Relaxed surfaces of Zn3Al2Se6 (C2)

Miller indices refer to the conventional cell with roughly a = 12.4 Å, b = 5.5 Å, c = 7.8 Å, beta = 108.4°. A slab's termination, or an adsorbate's site, needn't be the most stable one. Unless it was free, the lattice is the bulk crystal's, which may come from another functional.

A (21-1) slab (12 Al, 36 Se and 18 Zn atoms), relaxed in r2SCAN+rVV10 with the first 22 atoms held:
66
Lattice="9.5934 0 0 0.2148 13.5212 0 0 0 23.9895" pbc="T T F"
Se 8.87 0.987 10.911
Al 3.266 5.591 10.95
Zn 0.071 3.255 11
Se 5.671 5.725 11.046
Se 8.739 7.933 11
Se 2.516 10.124 10.99
Al 9.678 10.105 10.991
Se 5.769 12.354 10.987
Zn 3.309 12.461 10.976
Zn 6.476 1.165 11.108
Se 2.514 3.311 11.073
Zn 9.593 6.807 12.947
Se 5.776 8.853 12.881
Al 9.765 13.458 12.92
Se 2.361 0.07 13.017
Se 5.43 2.278 12.97
Al 6.368 4.451 12.961
Se 8.8 4.469 12.961
Se 2.46 6.7 12.958
Zn 6.57 11.122 12.971
Se 9.013 11.178 13.044
Zn 3.382 9.032 13.079
Se 8.642 1.375 6.276
Se 5.688 5.725 6.903
Se 9.011 7.798 6.935
Se 2.641 10.083 6.865
Se 2.43 3.311 6.979
Se 5.914 12.288 6.971
Zn 6.663 0.948 7.39
Al 0.187 2.984 7.409
Zn 0.391 9.878 7.542
Al 6.776 7.574 7.599
Zn 3.582 12.142 7.589
Zn 6.306 4.637 8.921
Se 2.613 6.614 8.911
Zn 3.299 8.927 8.908
Se 2.203 0.078 9.036
Al 3.131 2.285 8.966
Se 5.571 2.28 9.05
Se 8.816 4.462 9.032
Al 6.613 11.24 8.988
Zn 0.232 6.801 9.106
Se 9.012 11.429 9.081
Se 5.774 9.019 9.172
Se 2.376 3.28 14.776
Se 8.711 1.055 14.909
Al 6.47 7.792 14.921
Se 2.268 10.137 14.944
Al 3.297 12.267 14.909
Se 5.714 12.37 14.901
Zn 6.235 1.294 15.039
Zn 3.318 5.504 15.004
Se 5.754 5.501 15.038
Se 8.905 7.995 14.994
Zn 9.564 3.407 15.156
Al 3.404 1.929 16.36
Al 0.223 6.338 16.426
Zn 3.49 8.73 16.381
Zn 6.803 10.977 16.591
Zn 9.743 13.028 16.567
Se 2.579 13.37 16.935
Se 2.482 6.652 17.027
Se 5.781 8.802 16.989
Se 5.514 2.187 17.12
Se 8.774 4.462 17.129
Se 8.774 11.317 17.708

A (20-1) slab (4 Al, 12 Se and 6 Zn atoms), relaxed in r2SCAN+rVV10:
22
Lattice="5.5313 0 0 2.7656 8.2277 0 0 0 25.1387" pbc="T T F"
Zn 5.52 5.492 8.223
Se 1.397 1.383 8.306
Se 3.981 3.844 8.282
Se 7.077 7.117 8.26
Al 5.507 2.579 9.731
Al 2.756 0.112 9.752
Zn 2.802 5.52 9.752
Se 6.845 4.082 11.143
Se 4.147 6.955 11.151
Se 4.245 1.254 11.266
Zn 2.746 2.65 12.566
Zn 5.511 5.578 12.573
Se 7.011 6.973 13.873
Se 1.381 1.273 13.988
Se 4.08 4.146 13.996
Zn 5.568 2.708 15.386
Al 2.741 5.649 15.408
Al 5.521 8.115 15.387
Se 4.163 6.844 16.833
Se 4.312 1.111 16.879
Zn 2.754 2.736 16.916
Se 6.746 4.384 16.856

A (10-2) slab (12 Al, 36 Se and 18 Zn atoms), relaxed in r2SCAN+rVV10:
66
Lattice="5.5313 0 0 0 23.5882 0 0 0 24.0297" pbc="T T F"
Se 1.706 11.723 6.435
Se 1.449 19.606 6.815
Se 1.353 3.951 6.904
Se 1.338 23.542 6.878
Se 1.376 15.568 7.036
Se 1.265 7.864 7.09
Zn 2.426 1.968 7.547
Al 2.448 13.585 7.52
Al 2.376 21.519 7.529
Zn 2.507 9.894 7.587
Zn 2.491 5.901 7.714
Se 4.115 17.505 8.804
Zn 0.138 19.329 8.784
Al 0.002 15.6 8.927
Zn 0.122 3.967 8.995
Se 4.211 21.492 9.032
Zn 0.107 23.505 9.027
Se 4.203 1.93 9.135
Al 0.009 7.832 9.124
Se 4.282 13.507 9.052
Se 4.264 9.86 9.225
Se 4.212 5.866 9.324
Zn 2.973 17.511 10.927
Se 1.409 19.508 10.934
Se 1.511 7.672 11.024
Se 1.366 11.606 10.964
Zn 2.829 13.54 11.026
Se 1.4 15.56 10.963
Al 2.767 1.818 11.12
Se 1.513 3.864 11.052
Al 2.782 9.723 11.123
Zn 2.799 21.526 11.086
Se 1.376 23.492 11.09
Al 0.001 3.755 12.91
Se 4.141 5.669 12.94
Zn 0.034 7.635 12.944
Al 0.016 19.438 12.906
Se 4.279 1.709 12.978
Zn 0.063 15.621 13.004
Se 4.277 21.489 13.006
Se 4.175 9.653 13.096
Zn 0.208 11.65 13.103
Se 4.166 13.601 13.067
Se 4.132 17.555 13.066
Se 1.446 23.295 14.706
Se 1.499 19.301 14.805
Se 1.437 3.643 14.895
Al 2.775 21.329 14.906
Zn 2.887 1.606 15.035
Zn 2.872 5.656 15.002
Se 1.445 7.669 14.998
Se 1.517 15.654 14.978
Al 2.767 13.561 15.103
Zn 2.904 9.832 15.246
Se 1.349 11.656 15.226
Zn 5.257 23.26 16.316
Zn 5.272 19.267 16.443
Zn 5.191 3.605 16.483
Al 5.142 7.642 16.5
Al 5.214 15.576 16.51
Se 4.03 21.297 16.94
Se 4.141 13.593 16.994
Se 4.119 1.622 17.126
Se 4.103 5.619 17.152
Se 4.215 9.555 17.215
Se 4.472 17.438 17.595

A (11-1) slab (6 Al, 18 Se and 9 Zn atoms), relaxed in r2SCAN+rVV10 with the first 11 atoms held:
33
Lattice="6.8418 0 0 2.2012 8.3964 0 0 0 26.6763" pbc="T T F"
Se 2.277 7.612 11.419
Zn 3.344 5.466 11.664
Se 3.477 1.013 12.338
Zn 6.885 7.285 12.25
Al 1.193 0.61 12.971
Se 6.789 2.669 13.106
Se 3.467 4.338 13.789
Al 1.214 4.166 14.495
Se 6.865 6.286 14.501
Se 3.447 8.114 15.232
Zn 4.545 5.91 15.257
Se 4.37 5.383 6.903
Se 7.752 7.025 7.465
Zn 5.081 3.57 8.033
Zn 2.306 5.378 8.176
Se 2.213 0.409 8.466
Al 5.676 6.82 8.451
Se 5.739 1.864 9.364
Al 3.397 1.644 10.019
Se 2.268 3.861 10.064
Se 5.667 5.736 10.717
Zn 6.773 3.537 10.84
Se 4.69 1.629 15.919
Zn 7.974 7.877 16.073
Zn 2.455 1.325 16.782
Se 1.222 3.434 16.768
Al 5.811 2.99 17.57
Se 4.485 5.081 17.575
Se 8.053 6.72 18.275
Al 5.729 6.893 18.373
Zn 6.811 0.346 19.135
Se 2.417 0.4 19.084
Se 5.895 2.358 19.789

A (311) slab (8 Al, 24 Se and 12 Zn atoms), relaxed in r2SCAN+rVV10 with the first 17 atoms held:
44
Lattice="9.5934 0 0 -3.0688 9.9289 0 0 0 24.3172" pbc="T T F"
Se 4.039 2.084 10.209
Zn 6.5 2.06 10.314
Se 4.103 6 10.68
Al 6.535 6.003 10.662
Se 4.284 9.918 11.19
Al 0.043 3.866 11.544
Se 7.232 3.945 11.689
Zn 0.049 7.841 11.916
Se -2.394 7.907 11.98
Se 0.723 1.742 12.337
Zn 3.117 1.915 12.538
Se 0.85 5.721 12.893
Zn 3.31 5.697 12.997
Al 3.346 9.639 13.345
Se 0.914 9.637 13.363
Se 4.164 3.625 13.873
Al 6.447 7.502 14.227
Se 4.223 4.324 6.933
Se 3.778 8.6 7.323
Zn 4.846 6.608 7.472
Zn 6.454 4.19 7.794
Se 1.142 0.248 7.981
Se 7.368 2.029 7.967
Se 7.202 6.353 8.421
Al 0.025 2.178 8.542
Zn 3.325 4.228 9.138
Al 3.062 0.173 9.239
Se 0.824 4.26 9.287
Zn 3.357 8.312 9.601
Se 0.849 8.009 9.662
Se 4.032 7.516 14.346
Zn 0.05 1.609 14.708
Se 7.396 5.5 15.027
Se 6.768 1.234 15.087
Zn 0.305 5.688 15.332
Al 1.816 9.821 15.749
Se -2.884 9.332 15.76
Al 3.051 3.348 16.035
Se 0.656 3.423 16.185
Zn 5.658 5.169 16.457
Zn -0.729 9.139 16.514
Se 1.099 7.637 16.646
Se 3.556 1.226 17.165
Se 3.784 4.928 17.628

A (100) slab (4 Al, 12 Se and 6 Zn atoms), relaxed in r2SCAN+rVV10:
22
Lattice="5.5313 0 0 0 7.8383 0 0 0 23.7843" pbc="T T F"
Se 4.002 7.741 6.414
Se 4.184 3.88 6.83
Zn 3.071 1.795 7.431
Al 3.085 5.9 7.393
Zn 0.106 3.898 8.83
Se 1.255 6.035 8.862
Se 1.271 1.792 8.999
Se 4.136 0.089 10.816
Al 2.636 1.984 10.927
Se 4.061 3.957 10.876
Zn 2.631 5.979 10.862
Al 5.401 0.115 12.858
Zn 5.396 3.959 12.923
Se 1.295 5.98 12.908
Se 1.371 2.01 12.968
Se 4.037 0.306 14.785
Se 4.021 3.902 14.923
Zn 2.872 6.039 14.954
Zn 0.306 0.304 16.354
Al 0.319 4.038 16.391
Se 1.418 6.057 16.954
Se 1.237 2.197 17.37

A (011) slab (10 Al, 30 Se and 15 Zn atoms), relaxed in r2SCAN+rVV10 with the first 18 atoms held:
55
Lattice="9.5934 0 0 3.4299 12.0367 0 0 0 24.4391" pbc="T T F"
Zn 6.427 3.483 10.736
Se 3.984 3.489 10.829
Al 3.44 9.428 10.788
Se 10.602 9.414 10.8
Se 7.342 11.612 11.397
Se 10.662 5.512 11.586
Zn 9.736 11.607 11.663
Al 3.232 1.685 12.228
Zn 9.809 7.638 12.32
Se 7.348 7.726 12.258
Se 0.828 1.647 12.388
Zn 6.548 9.956 12.95
Se 7.292 3.85 13.013
Al 9.724 3.864 13.001
Se 4.105 9.962 13.042
Se 4.033 6.048 13.611
Se 10.783 11.985 13.799
Zn 6.427 6.043 13.876
Se 10.275 10.751 6.899
Se 4.254 4.6 7.129
Se 10.505 6.779 7.649
Se 3.743 0.841 7.663
Zn 12.177 10.943 8.086
Al 5.867 0.403 8.208
Zn 3.142 6.312 8.207
Se 10.434 2.981 8.422
Al 3.264 3.028 8.482
Zn 9.526 8.717 8.536
Se 7.228 9.099 8.63
Se 7.264 5.13 9.22
Zn 9.693 5.168 9.29
Se 4.439 11.097 9.372
Al 6.58 7.298 9.894
Se 7.219 1.224 10.022
Zn 9.82 1.336 9.984
Se 4.169 7.259 10.212
Al 3.31 8.17 14.437
Zn 6.46 2.039 14.463
Se 4.007 2.238 14.485
Se 10.506 8.134 14.637
Se 10.398 4.389 15.295
Se 7.404 10.326 15.284
Al 9.904 10.369 15.32
Zn 3.325 4.547 15.362
Zn 2.988 0.438 15.635
Se 7.533 6.438 16.098
Al 9.475 2.494 16.242
Zn 6.246 8.426 16.216
Se 3.98 8.577 16.737
Se 7.203 2.518 16.867
Al 6.182 4.697 16.873
Zn 12.652 10.783 16.919
Se 1.113 0.688 17.075
Se 10.416 10.893 17.512
Se 4.065 4.596 17.638

A (110) slab (6 Al, 18 Se and 9 Zn atoms), relaxed in r2SCAN+rVV10 with the first 11 atoms held:
33
Lattice="6.8418 0 0 -2.4047 7.4603 0 0 0 27.9301" pbc="T T F"
Se 5.703 1.538 11.978
Se 4.512 5.579 12.028
Al 3.45 0.979 12.442
Zn 2.279 4.821 12.5
Se 2.259 2.677 13.711
Se 1.072 6.474 13.837
Zn -0.061 1.924 14.093
Al -1.212 5.773 14.105
Se -1.159 3.708 15.388
Se 4.384 7.345 15.441
Zn 3.344 2.99 15.952
Se 1.058 2.388 6.842
Se 0.106 6.218 6.917
Al 6.044 1.798 7.936
Zn 4.946 5.63 7.851
Se 4.453 3.39 8.711
Se 3.305 7.109 8.809
Zn 2.089 2.589 8.978
Al 0.979 6.46 9.025
Se 2.222 0.602 10.418
Se 1.088 4.411 10.374
Zn 5.6 3.723 10.985
Se 3.454 0.944 17.249
Se 2.346 4.746 17.322
Al 1.185 0.236 17.447
Zn -0.039 4.166 17.544
Se 0.029 1.967 18.661
Zn 2.414 2.585 18.842
Se -1.071 5.847 18.939
Al 3.522 5.204 19.512
Zn 4.878 1.24 19.922
Se 3.636 3.137 20.78
Se 2.282 6.603 20.851
